Relaxed surfaces of K2PdP2 (Cmcm)

Miller indices refer to the conventional cell with roughly a = 6.3 Å, b = 14.0 Å, c = 5.9 Å. A slab's termination, or an adsorbate's site, needn't be the most stable one. Unless it was free, the lattice is the bulk crystal's, which may come from another functional.

A (110) slab (12 K, 12 P and 6 Pd atoms), relaxed in r2SCAN+rVV10:
30
Lattice="5.838 0 0 0 7.6794 0 0 0 31.8446" pbc="T T F"
K 1.459 0.722 7.931
P 1.459 3.814 8.645
K 4.378 5.154 8.812
P 4.378 0.791 9.607
Pd 0.001 2.633 10.206
Pd 2.918 2.633 10.206
P 1.459 4.455 10.705
K 1.459 7.57 11.388
P 4.378 1.452 11.69
K 4.378 4.864 12.582
K 1.459 2.817 13.552
P 1.459 6.184 14.32
K 4.378 0.139 14.681
P 4.378 3.268 15.519
Pd 0 5.139 15.922
Pd 2.919 5.139 15.922
P 1.459 7.01 16.326
K 1.459 2.46 17.164
P 4.378 4.094 17.525
K 4.378 7.461 18.293
K 1.459 5.415 19.263
P 1.459 1.147 20.154
K 4.378 2.708 20.457
P 4.378 5.823 21.14
Pd 2.92 7.645 21.638
Pd 5.837 7.645 21.638
P 1.459 1.808 22.238
K 1.459 5.125 23.032
P 4.378 6.464 23.2
K 4.378 1.877 23.914

A (010) slab (8 K, 8 P and 4 Pd atoms), relaxed in r2SCAN+rVV10:
20
Lattice="5.838 0 0 0 6.2822 0 0 0 28.4497" pbc="T T F"
K 4.378 0 7.853
P 1.459 1.087 9.115
P 1.459 5.195 9.115
K 4.378 3.141 9.736
Pd 0.003 0 10.713
Pd 2.916 0 10.713
K 1.459 3.141 11.838
P 4.378 1.085 12.296
P 4.378 5.197 12.296
K 1.459 0 13.657
K 4.378 3.141 14.793
P 1.459 2.056 16.154
P 1.459 4.226 16.154
K 4.378 0 16.612
Pd 2.922 3.141 17.737
Pd 5.835 3.141 17.737
K 1.459 0 18.714
P 4.378 2.054 19.334
P 4.378 4.228 19.334
K 1.459 3.141 20.597

A (130) slab (12 K, 12 P and 6 Pd atoms), relaxed in r2SCAN+rVV10 with the first 13 atoms held:
30
Lattice="5.838 0 0 0 11.7433 0 0 0 28.1877" pbc="T T F"
P 1.459 8.49 11.977
P 4.378 3.31 12.051
K 1.459 1.625 12.5
K 1.459 5.234 12.91
P 1.459 10.231 13.272
Pd 0 8.421 13.889
Pd 2.919 8.421 13.889
P 4.378 6.61 14.506
K 4.378 11.608 14.867
K 4.378 3.474 15.278
P 1.459 1.788 15.726
P 4.378 8.351 15.8
K 1.459 6.666 16.249
K 4.378 2.591 7.465
P 1.459 3.542 8.292
P 1.459 5.274 9.525
Pd 0.02 3.48 10.206
Pd 2.899 3.48 10.206
P 4.378 1.606 10.706
K 4.378 6.49 10.855
K 4.378 10.194 11.347
K 1.459 10.271 16.493
P 1.459 3.567 16.998
Pd 0.004 1.753 17.654
Pd 2.915 1.753 17.654
K 4.378 5.069 18.103
P 4.378 11.718 18.324
P 4.378 1.746 19.591
K 1.459 11.464 19.856
K 1.459 3.353 20.285

A (100) slab (16 K, 16 P and 8 Pd atoms), relaxed in r2SCAN+rVV10 with the first 16 atoms held:
40
Lattice="5.838 0 0 0 14.0153 0 0 0 27.1528" pbc="T T F"
K 4.378 1.116 12.006
K 1.459 4.067 12.006
Pd 0 7.008 12.006
Pd 2.919 7.008 12.006
K 4.378 9.949 12.006
K 1.459 12.899 12.006
P 4.378 5.432 13.091
P 1.459 8.583 13.091
P 1.459 1.575 14.062
P 4.378 12.44 14.062
Pd 0 0 15.147
Pd 2.919 0 15.147
K 4.378 2.941 15.147
K 1.459 5.891 15.147
K 4.378 8.124 15.147
K 1.459 11.074 15.147
P 1.459 1.492 7.898
P 4.378 12.523 7.898
K 4.378 2.646 8.234
K 1.459 11.369 8.234
Pd 0 0 9.082
Pd 2.919 0 9.082
K 1.459 5.36 9.183
K 4.378 8.655 9.183
P 1.459 1.657 10.07
P 4.378 12.358 10.07
P 4.378 5.439 10.889
P 1.459 8.576 10.889
P 1.459 1.568 16.264
P 4.378 12.447 16.264
P 4.378 5.351 17.082
P 1.459 8.664 17.082
K 4.378 1.647 17.97
K 1.459 12.368 17.97
Pd 0 7.008 18.071
Pd 2.919 7.008 18.071
K 1.459 4.361 18.919
K 4.378 9.654 18.919
P 4.378 5.516 19.255
P 1.459 8.5 19.255
